Relaxed point defects in HfZrN2Cl2 (R3m)

Each is one defect in a periodic cell, named by the atoms that it adds and removes. Nearby atoms may have rearranged, and its site needn't be the most stable one. Unless it was free, the lattice is the bulk crystal's, which may come from another functional.

C in place of one N atom (CCl16Hf8N15Zr8, charge +1), loosely relaxed in r2SCAN+rVV10:
48
Lattice="1.7922 9.3127 0 8.9612 -3.1042 0 3.5845 2.0695 -9.2239" pbc="T T T"
Cl 5.547 0.949 -7.817
Cl 3.56 4.142 -7.743
Cl 7.245 4.104 -7.711
Cl 10.765 4.133 -7.667
Cl 5.373 7.185 -7.73
Cl 9.023 7.221 -7.679
Cl 12.527 7.256 -7.749
Cl 9.19 0.926 -7.546
Hf 3.739 1.974 -6.236
Hf 5.397 5.164 -5.953
Hf 7.238 2.052 -5.901
Hf 8.989 5.163 -5.903
Hf 12.547 5.153 -5.944
Hf 7.226 8.235 -5.942
Hf 10.82 2.019 -5.775
Hf 10.84 8.245 -5.788
N 5.406 3.071 -5.583
N 5.412 9.293 -5.596
N 7.225 -0.023 -5.471
N 3.579 6.194 -5.457
N 7.18 6.183 -5.492
N 9.018 3.088 -5.439
N 10.776 6.223 -5.442
N 11.108 -0.207 -5.175
C 3.168 2.301 -4.126
N 7.128 2.093 -3.788
N 5.361 5.169 -3.815
N 8.964 5.198 -3.758
N 3.586 8.278 -3.8
N 7.136 8.298 -3.814
N 8.956 -0.994 -3.683
N 10.725 2.059 -3.671
Zr 3.508 0.06 -3.439
Zr 5.279 3.144 -3.427
Zr 7.111 0.025 -3.306
Zr 8.912 3.142 -3.266
Zr 3.586 6.217 -3.267
Zr 7.151 6.227 -3.311
Zr 10.746 6.223 -3.26
Zr 1.667 3.181 -2.933
Cl 5.171 1.135 -1.644
Cl 7.11 4.169 -1.525
Cl 10.754 4.175 -1.474
Cl 5.373 7.262 -1.535
Cl 8.908 7.277 -1.494
Cl 1.795 1.001 -1.422
Cl 8.774 1.129 -1.364
Cl 3.621 4.16 -1.423

C in place of one N atom (CCl16Hf8N15Zr8, charge +3), loosely relaxed in r2SCAN+rVV10:
48
Lattice="1.7922 9.3127 0 8.9612 -3.1042 0 3.5845 2.0695 -9.2239" pbc="T T T"
Cl 7.163 4.1 -7.758
Cl 10.753 4.166 -7.798
Cl 5.442 7.188 -7.757
Cl 5.368 0.971 -7.688
Cl 8.943 0.977 -7.668
Cl 3.539 4.079 -7.719
Cl 9.122 7.192 -7.613
Cl 12.388 7.18 -7.602
Hf 8.945 5.059 -6.104
Hf 12.583 5.052 -6.119
Hf 10.741 2.017 -5.969
Hf 5.394 5.133 -5.957
Hf 3.567 2.04 -5.927
Hf 7.156 2.038 -5.934
Hf 7.185 8.253 -5.929
Hf 10.743 8.264 -5.746
N 5.362 3.087 -5.498
N 8.954 3.089 -5.52
N 7.239 6.145 -5.505
N 3.596 6.185 -5.544
N 5.328 9.232 -5.509
N 7.18 -0.02 -5.425
N 10.723 -0.029 -5.437
C 10.76 5.722 -4.748
N 9.453 5.315 -4.031
N 3.109 8.441 -4.045
N 3.586 2.051 -3.799
N 7.195 2.114 -3.786
N 10.769 2.073 -3.819
N 5.385 5.224 -3.819
N 7.127 8.292 -3.798
N 8.952 -0.994 -3.628
Zr 3.517 0.026 -3.389
Zr 9.026 3.124 -3.361
Zr 3.552 6.225 -3.382
Zr 7.19 6.256 -3.396
Zr 1.827 3.148 -3.253
Zr 5.388 3.133 -3.332
Zr 7.125 0.084 -3.25
Zr 10.74 6.478 -2.721
Cl 7.321 4.273 -1.644
Cl 5.224 7.334 -1.645
Cl 5.349 1.071 -1.539
Cl 8.978 1.129 -1.498
Cl 10.766 4.112 -1.455
Cl 3.63 4.198 -1.546
Cl 1.951 1.109 -1.352
Cl 8.756 7.318 -1.363

C in place of one N atom (CCl16Hf8N15Zr8, charge +2, atomic moments summing to 0.7 μB), loosely relaxed in r2SCAN+rVV10:
48
Lattice="1.7922 9.3127 0 8.9612 -3.1042 0 3.5845 2.0695 -9.2239" pbc="T T T"
Cl 5.555 7.157 -7.838
Cl 5.431 0.992 -7.697
Cl 8.971 1.019 -7.661
Cl 3.583 4.096 -7.718
Cl 7.228 4.121 -7.674
Cl 10.737 4.144 -7.737
Cl 12.536 7.243 -7.732
Cl 9.186 7.13 -7.531
Hf 3.78 8.158 -6.273
Hf 3.598 2.056 -5.949
Hf 7.188 2.061 -5.905
Hf 10.754 2.058 -5.944
Hf 5.421 5.121 -5.947
Hf 7.236 8.258 -5.902
Hf 9.007 -1.038 -5.791
Hf 8.993 5.136 -5.804
N 3.629 6.208 -5.561
N 10.753 -0.005 -5.451
N 5.38 3.076 -5.485
N 7.198 6.183 -5.46
N 5.396 9.255 -5.543
N 7.213 -0.006 -5.434
N 8.978 3.115 -5.438
C 11.186 5.965 -5.065
N 3.162 8.51 -4.14
N 3.575 2.047 -3.807
N 7.169 2.093 -3.755
N 10.768 2.075 -3.796
N 5.333 5.18 -3.804
N 7.139 8.303 -3.777
N 8.938 -1.032 -3.676
N 8.948 5.212 -3.689
Zr 3.541 0.033 -3.406
Zr 3.534 6.225 -3.421
Zr 7.133 0.049 -3.256
Zr 1.8 3.116 -3.265
Zr 5.363 3.111 -3.3
Zr 8.951 3.112 -3.257
Zr 7.107 6.222 -3.295
Zr 10.584 6.313 -2.937
Cl 5.173 7.342 -1.65
Cl 1.837 1.022 -1.461
Cl 5.31 1.045 -1.526
Cl 8.972 1.073 -1.474
Cl 10.789 4.117 -1.466
Cl 3.582 4.165 -1.542
Cl 7.118 4.172 -1.491
Cl 8.789 7.328 -1.369

C in place of one N atom (CCl32Hf16N31Zr16, charge -1), relaxed in r2SCAN+rVV10:
96
Lattice="7.1689 -4.139 -9.2239 0 8.278 -9.2239 7.1689 4.139 9.2239" pbc="T T T"
Hf 7.168 4.139 -15.101
N 7.168 2.036 -14.716
N 5.348 5.189 -14.716
N 8.99 5.19 -14.716
C 7.168 4.139 -12.963
Zr 7.169 2.072 -12.507
Zr 5.38 5.171 -12.507
Zr 8.959 5.172 -12.507
Cl 7.17 -0.029 -10.706
Cl 5.33 3.076 -10.69
Cl 9.009 3.076 -10.69
Cl 3.56 6.222 -10.706
Cl 10.778 6.222 -10.706
Cl 7.17 6.263 -10.69
Cl 7.167 -2.049 -7.696
Cl 5.371 1.041 -7.704
Cl 8.964 1.041 -7.703
Cl 3.586 4.133 -7.703
Cl 7.167 4.139 -7.702
Cl 10.749 4.133 -7.703
Cl 1.807 7.233 -7.695
Cl 5.382 7.244 -7.704
Cl 8.953 7.244 -7.703
Cl 12.527 7.233 -7.695
Hf 5.373 -1.036 -5.906
Hf 8.962 -1.036 -5.906
Hf 3.583 2.069 -5.91
Hf 7.167 2.067 -5.906
Hf 10.753 2.069 -5.909
Hf 1.789 5.173 -5.906
Hf 5.373 5.175 -5.906
Hf 8.962 5.175 -5.906
Hf 12.546 5.173 -5.906
Hf 3.583 8.281 -5.906
Hf 7.168 8.279 -5.91
Hf 10.752 8.28 -5.906
N 3.576 0.003 -5.482
N 7.168 0.005 -5.481
N 10.762 0.003 -5.482
N 1.791 3.095 -5.482
N 5.376 3.104 -5.478
N 8.961 3.104 -5.478
N 12.547 3.095 -5.482
N 3.588 6.206 -5.481
N 7.168 6.209 -5.478
N 10.748 6.206 -5.481
N 5.384 9.318 -5.483
N 8.954 9.318 -5.482
N 5.372 -1.014 -3.769
N 8.963 -1.012 -3.769
N 3.585 2.07 -3.77
N 7.167 2.073 -3.766
N 10.75 2.071 -3.769
N 1.808 5.16 -3.769
N 5.378 5.172 -3.766
N 8.956 5.172 -3.766
N 12.526 5.16 -3.769
N 3.604 8.27 -3.769
N 7.168 8.276 -3.77
N 10.732 8.27 -3.769
Zr 3.587 -0.001 -3.301
Zr 7.169 -0.007 -3.299
Zr 10.752 -0.001 -3.301
Zr 1.793 3.106 -3.301
Zr 5.376 3.103 -3.299
Zr 8.961 3.104 -3.299
Zr 12.545 3.105 -3.301
Zr 3.579 6.211 -3.299
Zr 7.169 6.208 -3.299
Zr 10.759 6.211 -3.298
Zr 5.376 9.31 -3.301
Zr 8.963 9.31 -3.301
Cl 1.791 1.032 -1.492
Cl 5.373 1.047 -1.489
Cl 8.965 1.048 -1.489
Cl 12.548 1.032 -1.491
Cl 3.594 4.128 -1.489
Cl 7.168 4.138 -1.488
Cl 10.744 4.127 -1.488
Cl 5.39 7.239 -1.489
Cl 8.947 7.239 -1.489
Cl 7.169 10.349 -1.492
Cl 3.604 2.082 1.511
Cl 7.168 2.073 1.513
Cl 10.732 2.081 1.511
Cl 5.378 5.173 1.513
Cl 8.957 5.172 1.513
Cl 7.167 8.254 1.511
Hf 5.377 3.105 3.311
Hf 8.96 3.105 3.311
Hf 7.168 6.207 3.311
N 7.169 4.139 3.741
N 5.378 3.105 5.452
N 8.958 3.105 5.452
N 7.168 6.206 5.453
Zr 7.169 4.138 5.921

C in place of one N atom (CCl32Hf16N31Zr16, atomic moments summing to 0.7 μB), relaxed in r2SCAN+rVV10:
96
Lattice="7.1689 -4.139 -9.2239 0 8.278 -9.2239 7.1689 4.139 9.2239" pbc="T T T"
Hf 7.168 4.137 -15.173
N 7.168 2.079 -14.7
N 5.387 5.166 -14.698
N 8.95 5.167 -14.7
C 7.166 4.139 -12.921
Zr 7.168 2.017 -12.498
Zr 5.332 5.198 -12.493
Zr 9.005 5.198 -12.497
Cl 7.169 -0.031 -10.7
Cl 5.373 3.101 -10.698
Cl 8.963 3.102 -10.701
Cl 3.558 6.222 -10.698
Cl 7.168 6.212 -10.697
Cl 10.779 6.221 -10.699
Cl 7.166 -2.075 -7.711
Cl 5.376 1.033 -7.701
Cl 8.958 1.033 -7.702
Cl 3.582 4.14 -7.702
Cl 7.167 4.139 -7.699
Cl 10.752 4.14 -7.702
Cl 1.785 7.246 -7.711
Cl 5.373 7.243 -7.702
Cl 8.961 7.243 -7.701
Cl 12.548 7.246 -7.71
Hf 5.375 -1.033 -5.903
Hf 8.959 -1.032 -5.905
Hf 3.583 2.068 -5.913
Hf 7.167 2.069 -5.909
Hf 10.751 2.069 -5.913
Hf 1.793 5.17 -5.905
Hf 5.375 5.173 -5.91
Hf 8.959 5.173 -5.909
Hf 12.541 5.171 -5.905
Hf 3.586 8.276 -5.905
Hf 7.167 8.277 -5.912
Hf 10.749 8.276 -5.903
N 3.581 -0.001 -5.48
N 7.167 -0.003 -5.478
N 10.756 0 -5.482
N 1.791 3.099 -5.482
N 5.376 3.103 -5.478
N 8.96 3.103 -5.478
N 12.545 3.099 -5.482
N 3.582 6.208 -5.48
N 7.168 6.207 -5.478
N 10.753 6.208 -5.478
N 5.378 9.314 -5.481
N 8.958 9.313 -5.48
N 5.368 -1.019 -3.767
N 8.966 -1.018 -3.769
N 3.585 2.07 -3.77
N 7.167 2.068 -3.767
N 10.749 2.07 -3.77
N 1.802 5.158 -3.769
N 5.374 5.173 -3.768
N 8.96 5.174 -3.767
N 12.533 5.158 -3.769
N 3.601 8.275 -3.769
N 7.167 8.275 -3.77
N 10.733 8.275 -3.767
Zr 3.579 0.005 -3.298
Zr 7.168 -0.002 -3.297
Zr 10.758 0.005 -3.299
Zr 1.794 3.095 -3.299
Zr 5.377 3.103 -3.299
Zr 8.959 3.103 -3.299
Zr 12.542 3.095 -3.299
Zr 3.583 6.207 -3.299
Zr 7.168 6.206 -3.299
Zr 10.754 6.207 -3.297
Zr 5.384 9.312 -3.298
Zr 8.953 9.312 -3.298
Cl 1.791 1.033 -1.492
Cl 5.374 1.036 -1.49
Cl 8.962 1.036 -1.491
Cl 12.547 1.033 -1.491
Cl 3.584 4.135 -1.491
Cl 7.168 4.137 -1.493
Cl 10.751 4.135 -1.491
Cl 5.377 7.241 -1.491
Cl 8.957 7.242 -1.49
Cl 7.168 10.347 -1.491
Cl 3.569 2.06 1.526
Cl 7.167 2.068 1.518
Cl 10.766 2.06 1.529
Cl 5.375 5.172 1.517
Cl 8.96 5.172 1.518
Cl 7.168 8.292 1.526
Hf 5.376 3.104 3.312
Hf 8.958 3.104 3.313
Hf 7.167 6.206 3.312
N 7.168 4.137 3.743
N 5.377 3.105 5.454
N 8.957 3.105 5.454
N 7.167 6.205 5.453
Zr 7.168 4.137 5.924
